Relaxed structures from a DFT study of the reaction H(g) + Cl* → HCl(g) (abstraction by a radical) at a surface Si atom that is rebonded to a step on Cl-covered Si(001)-2×1 with rebonded SB steps

They can include metastable forms and reference structures, such as a clean host or a free molecule. Learned potentials proposed many of the starting structures, and made any amorphous part.

A slab (Cl28H64Si204), relaxed in r2SCAN+rVV10 with the first 128 atoms held:
296
Lattice="15.3748 0 0 0 30.7495 0 0 0 25" pbc="T T F"
H 1.922 0.789 6
H 5.766 0.789 6
H 9.609 0.789 6
H 13.453 0.789 6
H 1.922 3.055 6
H 5.766 3.055 6
H 9.609 3.055 6
H 13.453 3.055 6
H 1.922 4.633 6
H 5.766 4.633 6
H 9.609 4.633 6
H 13.453 4.633 6
H 1.922 6.899 6
H 5.766 6.899 6
H 9.609 6.899 6
H 13.453 6.899 6
H 1.922 8.476 6
H 5.766 8.476 6
H 9.609 8.476 6
H 13.453 8.476 6
H 1.922 10.742 6
H 5.766 10.742 6
H 9.609 10.742 6
H 13.453 10.742 6
H 1.922 12.32 6
H 5.766 12.32 6
H 9.609 12.32 6
H 13.453 12.32 6
H 1.922 14.586 6
H 5.766 14.586 6
H 9.609 14.586 6
H 13.453 14.586 6
H 1.922 16.164 6
H 5.766 16.164 6
H 9.609 16.164 6
H 13.453 16.164 6
H 1.922 18.43 6
H 5.766 18.43 6
H 9.609 18.43 6
H 13.453 18.43 6
H 1.922 20.007 6
H 5.766 20.007 6
H 9.609 20.007 6
H 13.453 20.007 6
H 1.922 22.273 6
H 5.766 22.273 6
H 9.609 22.273 6
H 13.453 22.273 6
H 1.922 23.851 6
H 5.766 23.851 6
H 9.609 23.851 6
H 13.453 23.851 6
H 1.922 26.117 6
H 5.766 26.117 6
H 9.609 26.117 6
H 13.453 26.117 6
H 1.922 27.695 6
H 5.766 27.695 6
H 9.609 27.695 6
H 13.453 27.695 6
H 1.922 29.961 6
H 5.766 29.961 6
H 9.609 29.961 6
H 13.453 29.961 6
Si 1.922 1.922 6.968
Si 5.766 1.922 6.968
Si 9.609 1.922 6.968
Si 13.453 1.922 6.968
Si 1.922 5.766 6.968
Si 5.766 5.766 6.968
Si 9.609 5.766 6.968
Si 13.453 5.766 6.968
Si 1.922 9.609 6.968
Si 5.766 9.609 6.968
Si 9.609 9.609 6.968
Si 13.453 9.609 6.968
Si 1.922 13.453 6.968
Si 5.766 13.453 6.968
Si 9.609 13.453 6.968
Si 13.453 13.453 6.968
Si 1.922 17.297 6.968
Si 5.766 17.297 6.968
Si 9.609 17.297 6.968
Si 13.453 17.297 6.968
Si 1.922 21.14 6.968
Si 5.766 21.14 6.968
Si 9.609 21.14 6.968
Si 13.453 21.14 6.968
Si 1.922 24.984 6.968
Si 5.766 24.984 6.968
Si 9.609 24.984 6.968
Si 13.453 24.984 6.968
Si 1.922 28.828 6.968
Si 5.766 28.828 6.968
Si 9.609 28.828 6.968
Si 13.453 28.828 6.968
Si 0 1.922 8.327
Si 3.844 1.922 8.327
Si 7.687 1.922 8.327
Si 11.531 1.922 8.327
Si 0 5.766 8.327
Si 3.844 5.766 8.327
Si 7.687 5.766 8.327
Si 11.531 5.766 8.327
Si 0 9.609 8.327
Si 3.844 9.609 8.327
Si 7.687 9.609 8.327
Si 11.531 9.609 8.327
Si 0 13.453 8.327
Si 3.844 13.453 8.327
Si 7.687 13.453 8.327
Si 11.531 13.453 8.327
Si 0 17.297 8.327
Si 3.844 17.297 8.327
Si 7.687 17.297 8.327
Si 11.531 17.297 8.327
Si 0 21.14 8.327
Si 3.844 21.14 8.327
Si 7.687 21.14 8.327
Si 11.531 21.14 8.327
Si 0 24.984 8.327
Si 3.844 24.984 8.327
Si 7.687 24.984 8.327
Si 11.531 24.984 8.327
Si 0 28.828 8.327
Si 3.844 28.828 8.327
Si 7.687 28.828 8.327
Si 11.531 28.828 8.327
Si 0 3.844 9.632
Si 3.844 3.844 9.632
Si 7.688 3.844 9.633
Si 11.531 3.843 9.632
Si 3.861 11.528 9.619
Si 7.672 11.527 9.62
Si 11.547 11.528 9.619
Si 15.359 11.527 9.619
Si 3.859 26.91 9.62
Si 7.671 26.908 9.619
Si 11.547 26.909 9.619
Si 15.359 26.909 9.62
Si 3.868 15.381 9.67
Si 7.664 15.381 9.67
Si 11.556 15.382 9.669
Si 15.35 15.381 9.67
Si 3.876 19.219 9.709
Si 7.655 19.219 9.71
Si 11.564 19.219 9.709
Si 15.343 19.219 9.709
Si 3.868 23.056 9.669
Si 7.662 23.056 9.67
Si 11.555 23.056 9.669
Si 15.35 23.056 9.67
Si -0.001 7.719 9.79
Si 3.845 7.72 9.79
Si 7.685 7.72 9.789
Si 11.534 7.72 9.789
Si 3.845 30.717 9.789
Si 7.683 30.717 9.79
Si 11.533 30.717 9.789
Si 15.373 30.717 9.79
Si 1.923 11.516 10.885
Si 9.609 11.516 10.886
Si 1.922 26.921 10.885
Si 9.609 26.921 10.885
Si 1.922 3.843 10.952
Si 5.766 3.844 10.951
Si 9.61 3.844 10.953
Si 13.454 3.843 10.953
Si 5.765 11.587 10.958
Si 13.453 11.586 10.957
Si 1.921 15.39 10.957
Si 9.61 15.389 10.955
Si 1.922 19.219 11.004
Si 9.61 19.219 11.004
Si 1.921 23.049 10.954
Si 9.609 23.049 10.954
Si 5.765 26.851 10.957
Si 13.453 26.851 10.957
Si 5.766 15.429 11.072
Si 13.452 15.429 11.072
Si 5.765 23.008 11.072
Si 13.452 23.008 11.071
Si 1.922 7.765 11.225
Si 5.765 7.782 11.234
Si 9.61 7.766 11.224
Si 13.454 7.782 11.234
Si 5.766 19.218 11.168
Si 13.453 19.219 11.168
Si 1.922 30.671 11.226
Si 5.764 30.655 11.236
Si 9.609 30.671 11.225
Si 13.453 30.653 11.235
Si 1.923 13.417 12.187
Si 9.609 13.419 12.187
Si 1.922 25.02 12.187
Si 9.609 25.019 12.186
Si 5.765 13.474 12.341
Si 13.453 13.474 12.341
Si 1.923 17.277 12.31
Si 9.61 17.276 12.308
Si 1.923 21.162 12.308
Si 9.61 21.162 12.308
Si 5.766 24.963 12.34
Si 13.452 24.962 12.341
Si 1.922 1.992 12.425
Si 5.767 1.988 12.423
Si 9.611 1.992 12.424
Si 13.452 1.985 12.423
Si 1.922 5.694 12.424
Si 5.766 5.7 12.422
Si 9.61 5.696 12.424
Si 13.453 5.7 12.423
Si 1.921 9.846 12.523
Si 9.61 9.846 12.524
Si 5.765 9.873 12.546
Si 13.452 9.873 12.546
Si 5.765 17.275 12.548
Si 13.452 17.275 12.548
Si 5.766 21.163 12.549
Si 13.453 21.163 12.547
Si 1.923 28.591 12.525
Si 5.766 28.563 12.547
Si 9.61 28.591 12.523
Si 13.454 28.562 12.548
Si 3.846 2.629 13.635
Si 7.687 2.632 13.634
Si 11.533 2.629 13.636
Si 15.373 2.629 13.635
Si -0.001 5.057 13.634
Si 3.845 5.057 13.633
Si 7.687 5.06 13.634
Si 11.533 5.057 13.633
Si 0.052 13.131 13.583
Si 3.793 13.133 13.585
Si 7.739 13.132 13.584
Si 11.479 13.133 13.584
Si 0.051 25.304 13.584
Si 3.792 25.306 13.584
Si 7.738 25.304 13.584
Si 11.479 25.306 13.584
Si 0.019 10.627 13.736
Si 3.824 10.627 13.736
Si 7.706 10.627 13.735
Si 11.512 10.627 13.737
Si 0.019 27.81 13.737
Si 3.825 27.81 13.738
Si 7.706 27.81 13.736
Si 11.512 27.81 13.736
Si 0.104 17.181 13.801
Si 3.739 17.181 13.803
Si 7.792 17.179 13.8
Si 11.427 17.18 13.803
Si 0.105 21.258 13.8
Si 3.74 21.259 13.801
Si 7.793 21.255 13.802
Si 11.427 21.256 13.802
Si 0.699 15.066 14.906
Si 3.141 15.067 14.908
Si 8.389 15.066 14.906
Si 10.829 15.066 14.909
Si 0.702 23.371 14.908
Si 3.143 23.372 14.909
Si 8.388 23.37 14.907
Si 10.83 23.371 14.908
Si 0.706 19.219 14.977
Si 3.139 19.22 14.98
Si 8.393 19.217 14.979
Si 10.825 19.218 14.981
Cl 0 1.904 15.564
Cl 3.846 1.904 15.564
Cl 7.688 1.917 15.566
Cl 11.533 1.915 15.569
Cl 0 5.783 15.563
Cl 3.847 5.779 15.564
Cl 7.689 5.784 15.563
Cl 11.532 5.776 15.565
Cl 0.02 9.93 15.679
Cl 3.828 9.932 15.68
Cl 7.705 9.929 15.677
Cl 11.515 9.93 15.68
Cl 0.017 28.509 15.679
Cl 3.828 28.506 15.68
Cl 7.708 28.506 15.678
Cl 11.514 28.51 15.678
Cl 0.04 15.097 16.859
Cl 3.795 15.101 16.863
Cl 7.728 15.099 16.859
Cl 11.487 15.101 16.863
Cl 0.029 19.216 16.925
Cl 3.812 19.222 16.929
Cl 7.711 19.214 16.925
Cl 11.499 19.219 16.93
Cl 0.047 23.342 16.863
Cl 3.801 23.346 16.863
Cl 7.728 23.342 16.861
Cl 11.488 23.344 16.862

A slab (Cl27H64Si204, net moment 1 μB), relaxed in r2SCAN+rVV10 with the first 128 atoms held:
295
Lattice="15.3748 0 0 0 30.7495 0 0 0 25" pbc="T T F"
H 1.922 0.789 6
H 5.766 0.789 6
H 9.609 0.789 6
H 13.453 0.789 6
H 1.922 3.055 6
H 5.766 3.055 6
H 9.609 3.055 6
H 13.453 3.055 6
H 1.922 4.633 6
H 5.766 4.633 6
H 9.609 4.633 6
H 13.453 4.633 6
H 1.922 6.899 6
H 5.766 6.899 6
H 9.609 6.899 6
H 13.453 6.899 6
H 1.922 8.476 6
H 5.766 8.476 6
H 9.609 8.476 6
H 13.453 8.476 6
H 1.922 10.742 6
H 5.766 10.742 6
H 9.609 10.742 6
H 13.453 10.742 6
H 1.922 12.32 6
H 5.766 12.32 6
H 9.609 12.32 6
H 13.453 12.32 6
H 1.922 14.586 6
H 5.766 14.586 6
H 9.609 14.586 6
H 13.453 14.586 6
H 1.922 16.164 6
H 5.766 16.164 6
H 9.609 16.164 6
H 13.453 16.164 6
H 1.922 18.43 6
H 5.766 18.43 6
H 9.609 18.43 6
H 13.453 18.43 6
H 1.922 20.007 6
H 5.766 20.007 6
H 9.609 20.007 6
H 13.453 20.007 6
H 1.922 22.273 6
H 5.766 22.273 6
H 9.609 22.273 6
H 13.453 22.273 6
H 1.922 23.851 6
H 5.766 23.851 6
H 9.609 23.851 6
H 13.453 23.851 6
H 1.922 26.117 6
H 5.766 26.117 6
H 9.609 26.117 6
H 13.453 26.117 6
H 1.922 27.695 6
H 5.766 27.695 6
H 9.609 27.695 6
H 13.453 27.695 6
H 1.922 29.961 6
H 5.766 29.961 6
H 9.609 29.961 6
H 13.453 29.961 6
Si 1.922 1.922 6.968
Si 5.766 1.922 6.968
Si 9.609 1.922 6.968
Si 13.453 1.922 6.968
Si 1.922 5.766 6.968
Si 5.766 5.766 6.968
Si 9.609 5.766 6.968
Si 13.453 5.766 6.968
Si 1.922 9.609 6.968
Si 5.766 9.609 6.968
Si 9.609 9.609 6.968
Si 13.453 9.609 6.968
Si 1.922 13.453 6.968
Si 5.766 13.453 6.968
Si 9.609 13.453 6.968
Si 13.453 13.453 6.968
Si 1.922 17.297 6.968
Si 5.766 17.297 6.968
Si 9.609 17.297 6.968
Si 13.453 17.297 6.968
Si 1.922 21.14 6.968
Si 5.766 21.14 6.968
Si 9.609 21.14 6.968
Si 13.453 21.14 6.968
Si 1.922 24.984 6.968
Si 5.766 24.984 6.968
Si 9.609 24.984 6.968
Si 13.453 24.984 6.968
Si 1.922 28.828 6.968
Si 5.766 28.828 6.968
Si 9.609 28.828 6.968
Si 13.453 28.828 6.968
Si 0 1.922 8.327
Si 3.844 1.922 8.327
Si 7.687 1.922 8.327
Si 11.531 1.922 8.327
Si 0 5.766 8.327
Si 3.844 5.766 8.327
Si 7.687 5.766 8.327
Si 11.531 5.766 8.327
Si 0 9.609 8.327
Si 3.844 9.609 8.327
Si 7.687 9.609 8.327
Si 11.531 9.609 8.327
Si 0 13.453 8.327
Si 3.844 13.453 8.327
Si 7.687 13.453 8.327
Si 11.531 13.453 8.327
Si 0 17.297 8.327
Si 3.844 17.297 8.327
Si 7.687 17.297 8.327
Si 11.531 17.297 8.327
Si 0 21.14 8.327
Si 3.844 21.14 8.327
Si 7.687 21.14 8.327
Si 11.531 21.14 8.327
Si 0 24.984 8.327
Si 3.844 24.984 8.327
Si 7.687 24.984 8.327
Si 11.531 24.984 8.327
Si 0 28.828 8.327
Si 3.844 28.828 8.327
Si 7.687 28.828 8.327
Si 11.531 28.828 8.327
Si 0 3.844 9.632
Si 3.843 3.844 9.632
Si 7.687 3.844 9.632
Si 11.531 3.844 9.632
Si 3.858 11.528 9.619
Si 7.67 11.528 9.62
Si 11.55 11.528 9.618
Si 15.358 11.527 9.62
Si 3.86 26.909 9.619
Si 7.671 26.909 9.619
Si 11.547 26.909 9.619
Si 15.359 26.909 9.619
Si 3.867 15.381 9.668
Si 7.663 15.381 9.669
Si 11.557 15.381 9.668
Si 15.351 15.381 9.669
Si 3.876 19.218 9.708
Si 7.655 19.218 9.708
Si 11.564 19.218 9.708
Si 15.342 19.218 9.708
Si 3.868 23.056 9.669
Si 7.663 23.056 9.669
Si 11.555 23.056 9.669
Si 15.35 23.056 9.669
Si 3.845 7.72 9.79
Si 7.685 7.719 9.788
Si 11.533 7.72 9.79
Si 15.373 7.72 9.789
Si 3.846 30.717 9.789
Si 7.686 30.717 9.789
Si 11.533 30.717 9.789
Si 15.373 30.717 9.789
Si 1.922 11.514 10.886
Si 9.61 11.515 10.883
Si 1.922 26.921 10.885
Si 9.609 26.921 10.885
Si 1.922 3.843 10.953
Si 5.765 3.843 10.953
Si 9.609 3.843 10.953
Si 13.453 3.843 10.954
Si 5.766 11.584 10.959
Si 13.452 11.585 10.96
Si 1.922 15.389 10.954
Si 9.61 15.391 10.952
Si 1.922 19.218 11.003
Si 9.609 19.219 11.002
Si 1.922 23.047 10.954
Si 9.609 23.047 10.954
Si 5.766 26.85 10.957
Si 13.453 26.85 10.957
Si 5.765 15.43 11.071
Si 13.453 15.429 11.071
Si 5.765 23.007 11.071
Si 13.453 23.007 11.071
Si 1.921 7.767 11.225
Si 5.766 7.784 11.234
Si 9.608 7.767 11.223
Si 13.453 7.784 11.236
Si 5.765 19.218 11.167
Si 13.453 19.218 11.167
Si 1.922 30.67 11.224
Si 5.766 30.652 11.234
Si 9.609 30.67 11.225
Si 13.453 30.652 11.234
Si 1.921 13.417 12.186
Si 9.617 13.419 12.182
Si 1.922 25.019 12.186
Si 9.609 25.019 12.186
Si 5.759 13.475 12.34
Si 13.454 13.475 12.342
Si 1.922 17.276 12.309
Si 9.61 17.277 12.308
Si 1.922 21.16 12.308
Si 9.609 21.161 12.309
Si 5.766 24.962 12.341
Si 13.453 24.962 12.341
Si 1.922 1.991 12.424
Si 5.766 1.985 12.423
Si 9.609 1.991 12.424
Si 13.453 1.985 12.423
Si 1.921 5.695 12.424
Si 5.765 5.701 12.421
Si 9.61 5.696 12.423
Si 13.453 5.701 12.422
Si 1.921 9.844 12.528
Si 9.603 9.844 12.522
Si 5.765 17.274 12.547
Si 13.453 17.274 12.547
Si 5.765 21.162 12.547
Si 13.453 21.162 12.547
Si 1.922 28.591 12.524
Si 5.766 28.563 12.547
Si 9.609 28.591 12.524
Si 13.453 28.563 12.547
Si 5.77 9.87 12.551
Si 13.451 9.872 12.553
Si -0.001 2.63 13.633
Si 3.845 2.629 13.632
Si 7.686 2.63 13.632
Si 11.532 2.63 13.632
Si 3.845 5.055 13.631
Si 7.686 5.056 13.629
Si 11.532 5.056 13.631
Si 15.373 5.056 13.632
Si 0.052 13.132 13.583
Si 3.79 13.13 13.584
Si 7.74 13.139 13.572
Si 11.481 13.131 13.583
Si 0.052 25.305 13.583
Si 3.792 25.305 13.583
Si 7.739 25.305 13.583
Si 11.479 25.305 13.583
Si 0.019 10.629 13.738
Si 3.828 10.626 13.733
Si 7.708 10.649 13.704
Si 11.504 10.628 13.732
Si 0.019 27.808 13.736
Si 3.824 27.808 13.735
Si 7.707 27.808 13.735
Si 11.512 27.808 13.735
Si 0.104 17.18 13.801
Si 3.739 17.18 13.802
Si 7.792 17.181 13.8
Si 11.427 17.18 13.801
Si 0.104 21.257 13.801
Si 3.739 21.257 13.801
Si 7.792 21.257 13.801
Si 11.427 21.256 13.801
Si 0.701 15.066 14.904
Si 3.141 15.066 14.905
Si 8.389 15.067 14.902
Si 10.83 15.066 14.903
Si 0.702 23.371 14.904
Si 3.142 23.371 14.904
Si 8.389 23.371 14.904
Si 10.829 23.371 14.904
Si 0.706 19.218 14.978
Si 3.138 19.218 14.978
Si 8.393 19.219 14.978
Si 10.825 19.218 14.978
Cl 0 1.915 15.566
Cl 3.844 1.914 15.565
Cl 7.687 1.918 15.566
Cl 11.531 1.914 15.565
Cl 0 5.772 15.565
Cl 3.843 5.77 15.565
Cl 7.687 5.776 15.562
Cl 11.532 5.771 15.565
Cl 0.017 9.941 15.684
Cl 3.86 9.939 15.682
Cl 11.457 9.939 15.68
Cl 0.018 28.5 15.68
Cl 3.826 28.5 15.68
Cl 7.705 28.499 15.68
Cl 11.513 28.499 15.68
Cl 0.042 15.091 16.858
Cl 3.8 15.09 16.859
Cl 7.73 15.091 16.856
Cl 11.486 15.09 16.859
Cl 0.035 19.218 16.928
Cl 3.81 19.219 16.928
Cl 7.721 19.217 16.927
Cl 11.495 19.218 16.928
Cl 0.043 23.346 16.858
Cl 3.801 23.347 16.858
Cl 7.73 23.346 16.858
Cl 11.487 23.347 16.859
